Relaxed crystal structures

SnPOF7 (Pbca), relaxed in r2SCAN+rVV10:
{"group": "Pbca", "cell": {"a": 10.015, "b": 11.01, "c": 10.45}, "sites": [["Sn", "8c", 0.155, 0.0381, 0.05], ["P", "8c", 0.0509, 0.3006, 0.1637], ["O", "8c", 0.0623, 0.2108, 0.0601], ["F", "8c", 0.0408, 0.0701, 0.6187], ["F", "8c", 0.0358, 0.0224, 0.8902], ["F", "8c", 0.0704, 0.7806, 0.2532], ["F", "8c", 0.197, 0.615, -0.031], ["F", "8c", 0.1645, 0.1998, 0.7582], ["F", "8c", 0.2115, 0.6272, 0.5309], ["F", "8c", 0.1983, 0.4474, 0.7279]]}
